Relaxed point defects in Ca4Li4Sb3As (Pm)

Each is one defect in a periodic cell, named by the atoms that it adds and removes. Nearby atoms may have rearranged, and its site needn't be the most stable one. Unless it was free, the lattice is the bulk crystal's, which may come from another functional.

Li in place of one Sb atom (As4Ca16Li17Sb11, charge +4), relaxed in r2SCAN+rVV10:
48
Lattice="-7.5005 0 -8.1801 7.5465 0 -8.1962 7.5235 -9.0663 -0.0081" pbc="T T T"
Ca -0.01 -2.263 -13.875
Ca 7.557 -6.802 -13.832
Sb 2.157 -4.566 -13.088
Sb 9.669 -9.057 -13.036
Li 5.075 -4.482 -12.824
Li -2.453 -0.034 -12.814
Li 2.763 -2.246 -11.762
Li 2.87 -6.8 -11.612
As -1.928 -2.309 -11.516
As 5.601 -2.219 -11.521
As 5.733 -6.797 -11.409
Ca 7.524 -4.343 -10.753
Ca 0.001 -0.187 -10.749
Ca 0.144 -4.531 -10.616
Ca 3.889 -4.29 -10.003
Ca -3.635 -0.234 -9.993
Ca 4.08 -0.144 -9.989
Li 4.733 -6.794 -9.062
Sb 1.941 -6.801 -9.022
Sb 1.815 -2.164 -9.027
Li -1.059 -6.793 -8.81
Li 7.034 -6.791 -8.822
Li -1.07 -2.264 -8.811
Li 6.463 -2.25 -8.816
Li 1.258 -4.547 -7.576
Li -6.276 -0.004 -7.567
Sb 5.937 -8.934 -7.494
Sb 5.936 -4.653 -7.494
Li 8.719 -4.442 -7.483
Li 1.213 -0.081 -7.484
Sb 13.396 -9.056 -7.394
Sb -1.645 -4.533 -7.378
Ca -3.748 -2.26 -6.526
Ca 3.783 -2.265 -6.53
Ca 3.712 -6.797 -6.41
Ca 11.446 -6.789 -6.352
Ca -0.032 -2.267 -5.686
Ca 7.421 -6.8 -5.453
Sb 9.657 -9.033 -4.907
Sb 2.123 -4.541 -4.838
Li 5.043 -9.046 -4.657
Li 5.045 -4.541 -4.656
Li 2.893 -6.806 -3.569
Li 2.746 -2.296 -3.568
As 5.489 -6.796 -3.174
Ca 7.646 -9.057 -2.437
Ca 4.054 -4.394 -1.797
Sb 1.798 -2.365 -0.839

Li in place of one Sb atom (As4Ca16Li17Sb11, charge -2, atomic moments summing to 0.6 μB), relaxed in r2SCAN+rVV10:
48
Lattice="-7.5005 0 -8.1801 7.5465 0 -8.1962 7.5235 -9.0663 -0.0081" pbc="T T T"
Ca 7.43 -6.789 -13.871
Ca -0.099 -2.274 -13.848
Sb 9.547 -9.065 -13.073
Sb 2.053 -4.528 -13.089
Li 4.975 -9.053 -12.799
Li 4.949 -4.493 -12.808
Li 2.77 -6.813 -11.7
Li 2.768 -2.274 -11.688
As 5.529 -6.758 -11.531
As -1.992 -2.299 -11.499
As 5.516 -2.303 -11.357
Ca 7.558 -4.523 -10.659
Ca 7.536 -9.05 -10.636
Ca 0.026 -4.532 -10.647
Ca 3.949 -9.059 -9.857
Ca 3.879 -4.558 -9.886
Ca 3.868 -0.009 -9.878
Sb 1.726 -6.795 -9.059
Sb 9.3 -6.785 -9.053
Sb 1.769 -2.271 -9.037
Li 6.395 -6.837 -8.875
Li -1.152 -2.205 -8.857
Li -1.153 -6.792 -8.834
Li 6.364 -2.275 -8.821
Li 1.145 -4.531 -7.6
Li 8.666 -4.54 -7.61
Li -6.351 -0.002 -7.615
Li 1.148 -0.001 -7.64
Sb 13.32 -9.064 -7.374
Sb 5.79 -4.552 -7.358
Sb -1.729 -4.513 -7.378
Li 5.798 -9.053 -7.344
Ca 3.729 -6.889 -6.563
Ca -3.81 -2.171 -6.565
Ca 11.218 -6.775 -6.543
Ca 3.69 -2.283 -6.534
Ca 7.362 -6.862 -5.669
Ca -0.174 -2.209 -5.648
Sb 9.601 -9.065 -4.922
Sb 2.033 -4.529 -4.898
Li 4.942 -4.564 -4.624
Li -2.579 -0.026 -4.545
Li 2.75 -6.801 -3.508
Li 2.754 -2.257 -3.51
As 5.497 -6.774 -3.206
Ca -0.005 0.001 -2.531
Ca 3.86 -4.51 -1.719
Sb 1.694 -2.271 -0.878

Li in place of one Sb atom (As4Ca16Li17Sb11, charge -4), relaxed in r2SCAN+rVV10:
48
Lattice="-7.5005 0 -8.1801 7.5465 0 -8.1962 7.5235 -9.0663 -0.0081" pbc="T T T"
Ca 7.418 -6.804 -13.85
Ca -0.111 -2.266 -13.849
Sb 2.046 -4.53 -13.098
Sb 9.522 -9.065 -13.041
Li 4.938 -4.495 -12.813
Li -2.561 -0.013 -12.734
Li 2.781 -6.825 -11.697
Li 2.74 -2.277 -11.691
As 5.524 -6.754 -11.511
As -1.99 -2.327 -11.5
As 5.509 -2.287 -11.382
Ca 0.031 -4.528 -10.664
Ca 7.556 -4.516 -10.681
Ca 7.507 -9.055 -10.584
Ca 3.899 -4.567 -9.869
Ca 3.873 -0.023 -9.874
Ca 3.952 -9.063 -9.758
Sb 1.704 -6.784 -9.089
Sb 9.322 -6.765 -9.066
Sb 1.781 -2.285 -9.032
Li -1.155 -6.788 -8.82
Li 6.416 -6.809 -8.815
Li 6.353 -2.267 -8.832
Li -1.176 -2.237 -8.85
Li 8.682 -9.044 -7.656
Li 1.195 -9.058 -7.625
Li 1.149 -4.548 -7.615
Li 8.651 -4.541 -7.627
Li 5.814 -9.056 -7.357
Sb 13.33 -9.063 -7.371
Sb -1.726 -4.542 -7.354
Sb 5.794 -4.53 -7.37
Ca 3.73 -6.899 -6.588
Ca -3.814 -2.148 -6.589
Ca 11.227 -6.796 -6.543
Ca 3.716 -2.28 -6.541
Ca 7.363 -6.872 -5.68
Ca -0.186 -2.189 -5.706
Sb 2.038 -4.527 -4.907
Sb 2.103 -0.007 -4.924
Li 4.937 -4.585 -4.619
Li -2.592 -0.004 -4.581
Li 2.771 -6.791 -3.516
Li 2.765 -2.246 -3.511
As 5.509 -6.764 -3.196
Ca -0.015 -0.001 -2.573
Ca 3.873 -4.488 -1.699
Sb 1.665 -2.276 -0.895

Li in place of one Sb atom (As4Ca16Li17Sb11, charge +3, atomic moments summing to 0.2 μB), loosely relaxed in r2SCAN+rVV10:
48
Lattice="-7.5005 0 -8.1801 7.5465 0 -8.1962 7.5235 -9.0663 -0.0081" pbc="T T T"
Ca -0.005 -2.283 -13.904
Ca 7.529 -6.799 -13.836
Sb 2.16 -4.561 -13.088
Sb 9.655 -9.059 -13.037
Li 5.066 -4.516 -12.828
Li -2.46 -0.006 -12.819
Li 2.751 -2.244 -11.747
Li 2.917 -6.804 -11.635
As -1.927 -2.307 -11.507
As 5.6 -2.223 -11.512
As 5.73 -6.799 -11.405
Ca 7.542 -4.378 -10.723
Ca 0.018 -0.149 -10.72
Ca 0.146 -4.532 -10.621
Ca 3.89 -4.303 -9.994
Ca -3.637 -0.231 -9.977
Ca 4.024 -0.101 -9.976
Sb 1.956 -6.799 -9.028
Li 4.82 -6.797 -9.035
Sb 1.811 -2.183 -9.034
Li -1.051 -6.793 -8.82
Li 7.186 -6.792 -8.775
Li -1.072 -2.268 -8.82
Li 6.448 -2.25 -8.828
Li 1.25 -9.053 -7.578
Li 1.257 -4.539 -7.586
Sb 5.926 -8.947 -7.476
Sb 5.924 -4.642 -7.479
Li 8.771 -4.53 -7.542
Li 1.255 -0.003 -7.539
Sb 13.389 -9.054 -7.399
Sb -1.652 -4.536 -7.376
Ca 11.339 -6.795 -6.496
Ca -3.742 -2.252 -6.519
Ca 3.782 -2.273 -6.536
Ca 3.717 -6.795 -6.387
Ca -0.031 -2.247 -5.701
Ca 7.43 -6.8 -5.481
Sb 9.655 -9.041 -4.897
Sb 2.106 -4.535 -4.845
Li 5.04 -9.046 -4.644
Li 5.036 -4.537 -4.642
Li 2.744 -2.297 -3.557
Li 2.803 -6.797 -3.482
As 5.497 -6.797 -3.19
Ca 7.649 -9.061 -2.431
Ca 4.004 -4.431 -1.771
Sb 1.786 -2.345 -0.813

Li in place of one Sb atom (As4Ca16Li17Sb11, charge +1, atomic moments summing to 0.3 μB), relaxed in r2SCAN+rVV10:
48
Lattice="-7.5005 0 -8.1801 7.5465 0 -8.1962 7.5235 -9.0663 -0.0081" pbc="T T T"
Ca 7.43 -6.788 -13.888
Ca -0.093 -2.266 -13.856
Sb 2.091 -0.001 -13.103
Sb 2.064 -4.505 -13.05
Li 4.978 -9.049 -12.849
Li 4.96 -4.51 -12.789
Li 2.748 -6.78 -11.696
Li 2.745 -2.25 -11.658
As 5.511 -6.782 -11.542
As -2.02 -2.258 -11.503
As 5.513 -2.289 -11.392
Ca 7.56 -9.045 -10.717
Ca 0.03 -4.546 -10.635
Ca 7.553 -4.526 -10.642
Ca 3.849 -9.049 -10.003
Ca 11.398 -9.065 -9.912
Ca 3.848 -4.528 -9.899
Sb 1.76 -6.8 -9.026
Li 6.315 -6.789 -8.99
Sb 9.218 -6.818 -9.013
Li -1.193 -2.296 -8.977
Sb 1.68 -2.228 -9
Li -1.148 -6.799 -8.839
Li 6.369 -2.286 -8.823
Li 8.958 -9.062 -7.582
Li 1.145 -4.533 -7.594
Li 8.67 -4.524 -7.598
Li -6.377 -0.005 -7.601
Sb 5.781 -4.6 -7.355
Sb -1.735 -4.469 -7.402
Li -1.499 -0.019 -7.406
Sb 5.78 0 -7.374
Ca 3.649 -6.783 -6.496
Ca 11.215 -6.756 -6.529
Ca -3.881 -2.278 -6.504
Ca 3.683 -2.292 -6.515
Ca 7.446 -6.722 -5.602
Ca -0.105 -2.331 -5.569
Sb 9.527 -9.06 -4.897
Sb 2.037 -4.545 -4.871
Li 4.947 -4.54 -4.61
Li -2.563 -0.042 -4.551
Li 2.708 -6.821 -3.481
Li 2.727 -2.28 -3.507
As 5.494 -6.802 -3.261
Ca -0.002 -0.003 -2.447
Ca 3.822 -4.537 -1.731
Sb 1.74 -2.261 -0.85

Li in place of one Sb atom (As4Ca16Li17Sb11, charge -1, atomic moments summing to 0.3 μB), relaxed in r2SCAN+rVV10:
48
Lattice="-7.5005 0 -8.1801 7.5465 0 -8.1962 7.5235 -9.0663 -0.0081" pbc="T T T"
Ca 7.426 -6.8 -13.861
Ca -0.095 -2.273 -13.844
Sb 2.06 -4.53 -13.082
Sb 2.048 0.001 -13.068
Li 4.965 -9.055 -12.797
Li 4.956 -4.509 -12.809
Li 2.769 -6.814 -11.697
Li 2.76 -2.273 -11.689
As 5.53 -6.775 -11.499
As -1.999 -2.286 -11.481
As 5.519 -2.278 -11.414
Ca 7.544 -9.058 -10.652
Ca 0.026 -4.536 -10.659
Ca 7.551 -4.52 -10.669
Ca 3.912 -9.065 -9.876
Ca 3.881 -4.546 -9.902
Ca 3.882 -0.004 -9.895
Sb 1.738 -6.8 -9.05
Sb 9.278 -6.793 -9.044
Sb 1.753 -2.271 -9.03
Li 6.378 -6.797 -8.867
Li -1.152 -2.251 -8.86
Li -1.156 -6.791 -8.837
Li 6.363 -2.267 -8.838
Li 1.145 -4.544 -7.602
Li 8.668 -4.531 -7.61
Li -6.338 -0.004 -7.594
Li 1.197 -0.004 -7.618
Li 5.818 -9.058 -7.36
Sb 13.32 -9.061 -7.38
Sb -1.73 -4.52 -7.378
Sb 5.789 -4.537 -7.365
Ca 3.686 -6.82 -6.544
Ca 11.213 -6.781 -6.548
Ca 3.691 -2.276 -6.535
Ca -3.845 -2.232 -6.543
Ca 7.397 -6.794 -5.66
Ca -0.129 -2.273 -5.646
Sb 9.562 -9.064 -4.917
Sb 2.04 -4.538 -4.896
Li 4.945 -4.545 -4.622
Li -2.588 -0.004 -4.567
Li 2.742 -6.805 -3.502
Li 2.747 -2.261 -3.51
As 5.504 -6.789 -3.24
Ca 7.516 -9.062 -2.494
Ca 3.858 -4.526 -1.725
Sb 1.714 -2.266 -0.868

Li in place of one Sb atom (As4Ca16Li17Sb11, charge -3, atomic moments summing to 0.3 μB), loosely relaxed in r2SCAN+rVV10:
48
Lattice="-7.5005 0 -8.1801 7.5465 0 -8.1962 7.5235 -9.0663 -0.0081" pbc="T T T"
Ca 7.433 -6.798 -13.859
Ca -0.094 -2.271 -13.858
Sb 9.538 -9.062 -13.058
Sb 2.05 -4.532 -13.093
Li 4.965 -9.065 -12.78
Li 4.942 -4.501 -12.808
Li 2.778 -6.825 -11.696
Li 2.752 -2.279 -11.699
As 5.53 -6.766 -11.52
As -1.988 -2.31 -11.511
As 5.512 -2.296 -11.367
Ca 0.037 -4.541 -10.663
Ca 7.557 -4.518 -10.661
Ca 7.532 -9.055 -10.614
Ca 3.892 -4.565 -9.878
Ca 3.869 -0.018 -9.88
Ca -3.551 0 -9.783
Sb 1.714 -6.793 -9.073
Sb 9.308 -6.78 -9.058
Sb 1.771 -2.281 -9.043
Li -1.168 -2.236 -8.854
Li -1.152 -6.789 -8.815
Li 6.393 -6.815 -8.83
Li 6.36 -2.262 -8.825
Li 8.672 -9.063 -7.654
Li 1.176 -9.063 -7.623
Li 1.146 -4.541 -7.602
Li 8.665 -4.536 -7.615
Sb 13.321 -9.061 -7.374
Sb -1.727 -4.541 -7.354
Sb 5.798 -4.521 -7.366
Li 5.796 -9.061 -7.347
Ca 3.722 -6.877 -6.595
Ca -3.812 -2.175 -6.581
Ca 11.216 -6.784 -6.543
Ca 3.697 -2.28 -6.532
Ca 7.351 -6.874 -5.682
Ca -0.184 -2.19 -5.678
Sb 2.033 -4.523 -4.903
Sb 2.088 -0.001 -4.923
Li 4.938 -4.576 -4.624
Li -2.581 -0.002 -4.566
Li 2.761 -6.792 -3.515
Li 2.754 -2.247 -3.508
As 5.5 -6.763 -3.188
Ca 0.002 0.001 -2.559
Ca 3.866 -4.489 -1.697
Sb 1.681 -2.268 -0.888

Ca in place of one As atom (As3Ca17Li16Sb12, charge +1, atomic moments summing to 0.6 μB), relaxed in r2SCAN+rVV10:
48
Lattice="-7.5005 0 -8.1801 7.5465 0 -8.1962 7.5235 -9.0663 -0.0081" pbc="T T T"
Ca 7.441 -6.806 -14.075
Ca -0.007 -2.247 -13.84
Sb 2.102 -4.555 -13.059
Sb 9.698 -8.99 -12.996
Li 5.068 -9.03 -12.785
Li 5.069 -4.577 -12.795
Li 2.786 -6.806 -11.697
Li 2.767 -2.312 -11.691
Li 8.665 -6.8 -11.587
As 5.781 -6.801 -11.476
As 5.568 -2.329 -11.474
As -1.955 -2.204 -11.438
Ca 0.016 -4.516 -10.613
Ca 7.553 -4.353 -10.563
Ca 0.029 -0.169 -10.546
Ca 3.944 -9.049 -9.92
Ca 3.943 -4.55 -9.933
Ca 3.917 -0.353 -9.745
Sb 1.744 -6.802 -9.075
Sb 9.485 -6.801 -9.083
Sb 1.759 -2.345 -8.969
Li 6.536 -6.788 -8.877
Li -1.12 -2.289 -8.791
Li 6.433 -2.234 -8.786
Li 1.218 -9.043 -7.568
Li 8.74 -9.045 -7.58
Li 1.215 -4.572 -7.57
Li 8.739 -4.564 -7.58
Sb 5.876 -4.512 -7.435
Sb -1.647 -0.016 -7.417
Sb -1.676 -4.517 -7.328
Sb 5.854 -0.02 -7.324
Ca 3.766 -6.797 -6.712
Ca 11.263 -6.799 -6.547
Ca -3.784 -2.274 -6.485
Ca 3.733 -2.26 -6.504
Ca -0.036 -2.294 -5.67
Ca 7.347 -6.799 -5.612
Sb 9.6 -9.049 -4.884
Sb 2.147 -4.608 -4.808
Li 5.091 -4.297 -4.705
Li -2.426 -0.216 -4.705
Li 2.745 -2.228 -3.503
Ca 4.091 -6.798 -3.376
Ca 0 -0.012 -2.436
Ca 3.884 -4.196 -1.56
Sb 1.744 -2.186 -0.781
Li 6.255 -6.805 -0.688

Ca in place of one As atom (As3Ca17Li16Sb12, charge +3), loosely relaxed in r2SCAN+rVV10:
48
Lattice="-7.5005 0 -8.1801 7.5465 0 -8.1962 7.5235 -9.0663 -0.0081" pbc="T T T"
Ca 7.459 -6.805 -14.08
Ca 0.013 -2.255 -13.86
Sb 2.126 -4.542 -13.056
Sb 9.686 -8.991 -13.001
Li 5.078 -9.05 -12.789
Li 5.076 -4.585 -12.806
Li 2.832 -6.807 -11.71
Li 2.767 -2.305 -11.687
As 5.773 -6.807 -11.474
Li 8.507 -6.797 -11.548
As 5.574 -2.274 -11.483
As -1.948 -2.264 -11.383
Ca 0.109 -4.473 -10.604
Ca 7.567 -4.324 -10.555
Ca 0.056 -0.193 -10.537
Ca 3.921 -9.037 -9.906
Ca 3.928 -4.558 -9.927
Ca 3.874 -0.369 -9.711
Sb 1.717 -6.802 -9.114
Sb 9.476 -6.8 -9.068
Li -1.163 -6.812 -8.851
Li 6.52 -6.788 -8.897
Sb 1.761 -2.348 -8.945
Li -1.122 -2.275 -8.763
Li 6.432 -2.238 -8.765
Li 8.752 -9.064 -7.581
Li 1.211 -9.035 -7.572
Li 1.213 -4.578 -7.571
Li 8.755 -4.538 -7.579
Sb 5.874 -9.046 -7.37
Sb -1.666 -4.528 -7.37
Sb 5.864 -4.536 -7.385
Sb 5.853 -0.015 -7.359
Ca 3.704 -6.796 -6.804
Ca 11.275 -6.801 -6.548
Ca -3.786 -2.277 -6.476
Ca 3.725 -2.256 -6.515
Ca 7.523 -6.797 -5.717
Ca -0.018 -2.28 -5.691
Sb 9.633 -9.064 -4.886
Sb 2.139 -4.604 -4.812
Li 5.063 -4.277 -4.722
Li -2.451 -0.237 -4.714
Li 2.758 -2.232 -3.496
Ca 3.854 -6.8 -3.374
Ca 0.099 -0.065 -2.445
Ca 3.847 -4.167 -1.517
Sb 1.741 -2.186 -0.754

Ca in place of one As atom (As3Ca17Li16Sb12, charge -1), loosely relaxed in r2SCAN+rVV10:
48
Lattice="-7.5005 0 -8.1801 7.5465 0 -8.1962 7.5235 -9.0663 -0.0081" pbc="T T T"
Ca 7.448 -6.819 -14.04
Ca -0.022 -2.256 -13.822
Sb 2.126 -4.554 -13.086
Sb 9.683 -9.005 -13.004
Li 5.059 -9.032 -12.787
Li 5.065 -4.57 -12.804
Li 2.831 -6.807 -11.725
Li 2.777 -2.314 -11.701
Li 8.786 -6.793 -11.604
As 5.77 -6.797 -11.478
As 5.571 -2.357 -11.459
As -1.959 -2.172 -11.47
Ca -0.027 -4.551 -10.651
Ca 7.567 -4.372 -10.573
Ca 0.029 -0.154 -10.563
Ca 3.949 -9.055 -9.908
Ca 3.941 -4.558 -9.935
Ca 3.967 -0.27 -9.813
Sb 1.784 -6.8 -9.078
Sb 9.459 -6.799 -9.094
Sb 1.779 -2.328 -8.998
Li 6.52 -6.785 -8.875
Li -1.209 -6.821 -8.813
Li -1.113 -2.302 -8.803
Li 6.439 -2.237 -8.8
Li 1.23 -9.043 -7.579
Li 8.753 -9.048 -7.587
Li 1.212 -4.564 -7.601
Li 8.733 -4.567 -7.586
Sb 5.878 -4.51 -7.464
Sb -1.651 -0.034 -7.435
Sb -1.666 -4.503 -7.323
Sb 5.859 -0.032 -7.299
Ca 3.773 -6.798 -6.658
Ca 11.268 -6.803 -6.627
Ca -3.776 -2.279 -6.523
Ca 3.732 -2.247 -6.523
Ca -0.047 -2.279 -5.65
Ca 7.279 -6.795 -5.546
Sb 9.617 -9.05 -4.903
Sb 2.133 -4.583 -4.821
Li 5.105 -4.258 -4.727
Li -2.4 -0.235 -4.734
Li 2.765 -2.22 -3.516
Ca 4.22 -6.782 -3.351
Ca 7.487 -9.047 -2.465
Ca 3.915 -4.279 -1.627
Sb 1.756 -2.193 -0.803

Ca in place of one As atom (As3Ca17Li16Sb12, charge +2, atomic moments summing to 0.3 μB), loosely relaxed in r2SCAN+rVV10:
48
Lattice="-7.5005 0 -8.1801 7.5465 0 -8.1962 7.5235 -9.0663 -0.0081" pbc="T T T"
Ca 7.447 -6.807 -14.08
Ca 0.001 -2.245 -13.85
Sb 2.119 -4.542 -13.06
Sb 9.698 -8.991 -13.016
Li 5.065 -9.025 -12.784
Li 5.075 -4.604 -12.803
Li 2.807 -6.805 -11.706
Li 2.768 -2.307 -11.69
Li 8.627 -6.796 -11.584
As 5.786 -6.807 -11.465
As 5.574 -2.356 -11.47
As -1.951 -2.192 -11.401
Ca 0.056 -4.468 -10.621
Ca 7.575 -4.359 -10.561
Ca 0.059 -0.164 -10.556
Ca 3.928 -9.037 -9.907
Ca 3.921 -4.553 -9.93
Ca 3.912 -0.359 -9.742
Sb 1.714 -6.803 -9.11
Sb 9.492 -6.799 -9.086
Sb 1.758 -2.33 -8.96
Li 6.541 -6.792 -8.866
Li -1.121 -2.256 -8.767
Li 6.427 -2.257 -8.775
Li 1.212 -9.043 -7.578
Li 8.736 -9.04 -7.578
Li 1.206 -4.569 -7.587
Li 8.75 -4.558 -7.581
Sb -1.676 -4.536 -7.384
Sb 5.865 -4.532 -7.393
Sb 5.863 -9.043 -7.341
Sb 5.855 -0.028 -7.333
Ca 3.695 -6.777 -6.79
Ca 11.257 -6.805 -6.556
Ca -3.787 -2.282 -6.482
Ca 3.724 -2.254 -6.508
Ca -0.028 -2.299 -5.681
Ca 7.443 -6.772 -5.612
Sb 9.604 -9.052 -4.884
Sb 2.14 -4.603 -4.823
Li 5.09 -4.262 -4.683
Li -2.449 -0.267 -4.641
Li 2.741 -2.22 -3.504
Ca 4.021 -6.799 -3.386
Ca 0.026 -0.07 -2.441
Ca 3.864 -4.175 -1.579
Sb 1.742 -2.192 -0.771
Li 6.309 -6.847 -0.696

Ca in place of one As atom (As3Ca17Li16Sb12, charge +4, atomic moments summing to 0.2 μB), relaxed in r2SCAN+rVV10:
48
Lattice="-7.5005 0 -8.1801 7.5465 0 -8.1962 7.5235 -9.0663 -0.0081" pbc="T T T"
Ca 7.443 -6.803 -14.058
Ca 0.009 -2.259 -13.862
Sb 2.13 -4.544 -13.061
Sb 9.695 -8.983 -12.999
Li 5.083 -9.044 -12.794
Li 5.075 -4.564 -12.803
Li 2.814 -6.805 -11.715
Li 2.783 -2.303 -11.693
As 5.768 -6.802 -11.471
Li 8.446 -6.8 -11.52
As 5.58 -2.244 -11.456
As -1.943 -2.287 -11.395
Ca 0.144 -4.412 -10.602
Ca 7.559 -4.315 -10.55
Ca 0.042 -0.212 -10.534
Ca 3.94 -9.047 -9.923
Ca 3.94 -4.554 -9.928
Ca 3.874 -0.389 -9.69
Sb 1.69 -6.803 -9.142
Sb 9.484 -6.806 -9.058
Li 6.485 -6.793 -8.918
Sb 1.764 -2.353 -8.937
Li -1.107 -6.799 -8.777
Li 6.424 -2.241 -8.754
Li -1.111 -2.276 -8.743
Li 1.203 -9.03 -7.57
Li 1.203 -4.583 -7.568
Li 8.767 -4.517 -7.586
Li 1.243 -0.026 -7.574
Sb 5.874 -9.037 -7.36
Sb 5.871 -4.55 -7.369
Sb -1.657 -4.527 -7.366
Sb 5.863 -0.005 -7.368
Ca 3.693 -6.794 -6.821
Ca 11.314 -6.799 -6.533
Ca -3.79 -2.289 -6.496
Ca 3.731 -2.246 -6.513
Ca 7.6 -6.803 -5.827
Ca -0.017 -2.278 -5.681
Sb 9.635 -9.061 -4.883
Sb 2.15 -4.621 -4.806
Li 5.034 -4.238 -4.746
Li -2.499 -0.285 -4.746
Li 2.76 -2.241 -3.501
Ca 3.759 -6.799 -3.391
Ca 0.124 -0.118 -2.434
Ca 3.851 -4.147 -1.499
Sb 1.737 -2.18 -0.754

Ca in place of one Sb atom (As4Ca17Li16Sb11, charge +1, atomic moments summing to 0.6 μB), loosely relaxed in r2SCAN+rVV10:
48
Lattice="-7.5005 0 -8.1801 7.5465 0 -8.1962 7.5235 -9.0663 -0.0081" pbc="T T T"
Ca 7.392 -6.798 -13.938
Ca -0.131 -2.256 -13.922
Sb 9.596 -9.063 -13.151
Sb 2.039 -4.446 -13.019
Li 4.832 -9.049 -12.862
Li 4.911 -4.471 -12.767
Li 2.7 -6.811 -11.666
Li 2.682 -2.228 -11.688
As 5.443 -6.772 -11.598
As -2.083 -2.286 -11.584
As 5.473 -2.283 -11.396
Ca 7.486 -9.058 -10.878
Ca 7.507 -4.561 -10.587
Ca -0.016 -4.498 -10.578
Ca 3.896 -0.002 -10.113
Ca 3.774 -4.475 -9.898
Ca 3.923 -9.064 -9.844
Sb 9.171 -6.891 -8.976
Sb 1.726 -6.792 -9.026
Li 6.118 -6.738 -9.021
Li -1.405 -2.31 -9.023
Sb 1.638 -2.169 -8.965
Li -1.228 -6.81 -8.842
Li 6.293 -2.248 -8.84
Li 1.113 -9.062 -7.624
Li 10.155 -9.064 -7.56
Li 1.141 -4.532 -7.578
Li 8.663 -4.533 -7.588
Ca 7.218 -9.064 -7.48
Sb 13.129 -9.058 -7.409
Sb -1.752 -4.51 -7.422
Sb 5.768 -4.549 -7.407
Ca 3.747 -6.877 -6.555
Ca -3.785 -2.179 -6.558
Ca 11.213 -6.619 -6.431
Ca 3.692 -2.428 -6.41
Ca 7.37 -6.561 -5.486
Ca -0.164 -2.507 -5.47
Sb 9.394 -9.063 -4.957
Sb 2.018 -4.605 -4.829
Li -2.438 -0.007 -4.695
Li 4.91 -4.584 -4.592
Li 2.662 -6.841 -3.5
Li 2.669 -2.254 -3.476
As 5.458 -6.779 -3.219
Ca 7.513 -9.057 -2.458
Ca 3.758 -4.582 -1.728
Sb 1.698 -2.265 -0.839

Ca in place of one Sb atom (As4Ca17Li16Sb11, charge +3), loosely relaxed in r2SCAN+rVV10:
48
Lattice="-7.5005 0 -8.1801 7.5465 0 -8.1962 7.5235 -9.0663 -0.0081" pbc="T T T"
Ca -0.005 -2.291 -13.938
Ca 7.504 -6.796 -13.829
Sb 9.653 -9.057 -13.056
Sb 2.165 -4.552 -13.053
Li 5.024 -9.038 -12.845
Li 5.03 -4.558 -12.843
Li 2.951 -6.809 -11.651
Li 2.777 -2.23 -11.735
As -1.978 -2.346 -11.523
As 5.553 -2.188 -11.519
As 5.776 -6.803 -11.367
Ca 0.008 -0.353 -10.859
Ca 7.541 -4.182 -10.831
Ca 0.116 -4.554 -10.622
Ca 3.892 -4.314 -9.991
Ca -3.637 -0.231 -9.965
Ca 3.944 -0.007 -9.944
Sb 1.804 -2.209 -9.052
Sb 1.971 -6.79 -9.029
Li 4.83 -6.798 -8.992
Ca 7.673 -6.812 -8.989
Li -1.06 -6.79 -8.814
Li -1.1 -2.291 -8.81
Li 6.398 -2.225 -8.828
Li 1.241 -9.018 -7.574
Li 1.244 -4.537 -7.594
Sb 5.926 -4.628 -7.461
Li 8.868 -4.447 -7.481
Li 1.326 -0.116 -7.464
Sb 5.928 -8.966 -7.445
Sb 13.377 -9.048 -7.39
Sb -1.666 -4.539 -7.365
Ca 11.232 -6.8 -6.632
Ca 3.782 -2.283 -6.525
Ca -3.741 -2.241 -6.496
Ca 3.717 -6.792 -6.355
Ca -0.05 -2.241 -5.704
Ca 7.453 -6.798 -5.41
Sb 9.651 -9.057 -4.853
Sb 2.096 -4.526 -4.873
Li 5.021 -9.032 -4.617
Li 5.014 -4.548 -4.619
Li 2.773 -2.313 -3.547
Li 2.715 -6.783 -3.433
As 5.496 -6.795 -3.196
Ca 7.624 -9.041 -2.414
Ca 3.932 -4.514 -1.731
Sb 1.768 -2.309 -0.782

Ca in place of one Sb atom (As4Ca17Li16Sb11, charge +5), loosely relaxed in r2SCAN+rVV10:
48
Lattice="-7.5005 0 -8.1801 7.5465 0 -8.1962 7.5235 -9.0663 -0.0081" pbc="T T T"
Ca -0.036 -2.259 -13.882
Ca 7.549 -6.801 -13.834
Sb 9.668 -9.059 -13.058
Sb 2.151 -4.572 -13.065
Li 5.049 -4.483 -12.838
Li -2.482 -0.029 -12.826
Li 2.781 -2.24 -11.768
Li 2.858 -6.804 -11.604
As -1.973 -2.339 -11.533
As 5.556 -2.187 -11.542
As 5.772 -6.788 -11.39
Ca 7.523 -4.157 -10.891
Ca -0.001 -0.365 -10.88
Ca 0.118 -4.542 -10.598
Ca 3.894 -4.293 -10.003
Ca -3.633 -0.233 -9.989
Ca 4.059 -0.125 -9.973
Sb 1.949 -6.802 -9.018
Li 4.735 -6.795 -9.034
Ca 7.502 -6.795 -9.008
Sb 1.805 -2.168 -9.031
Li -1.071 -6.794 -8.8
Li -1.097 -2.273 -8.808
Li 6.441 -2.24 -8.809
Li 1.245 -4.556 -7.57
Li -6.293 0 -7.563
Sb 5.933 -8.95 -7.462
Sb 5.926 -4.629 -7.462
Sb 13.385 -9.053 -7.387
Sb -1.656 -4.535 -7.373
Li 8.737 -4.333 -7.4
Li 1.239 -0.188 -7.406
Ca -3.743 -2.257 -6.516
Ca 3.782 -2.267 -6.519
Ca 3.712 -6.796 -6.403
Ca 11.433 -6.786 -6.368
Ca -0.058 -2.269 -5.7
Ca 7.412 -6.801 -5.352
Sb 9.654 -9.035 -4.889
Sb 2.118 -4.541 -4.85
Li 5.016 -9.035 -4.641
Li 5.015 -4.55 -4.638
Li 2.875 -6.81 -3.578
Li 2.766 -2.303 -3.57
As 5.457 -6.795 -3.153
Ca 7.622 -9.047 -2.426
Ca 4.031 -4.418 -1.781
Sb 1.787 -2.368 -0.843
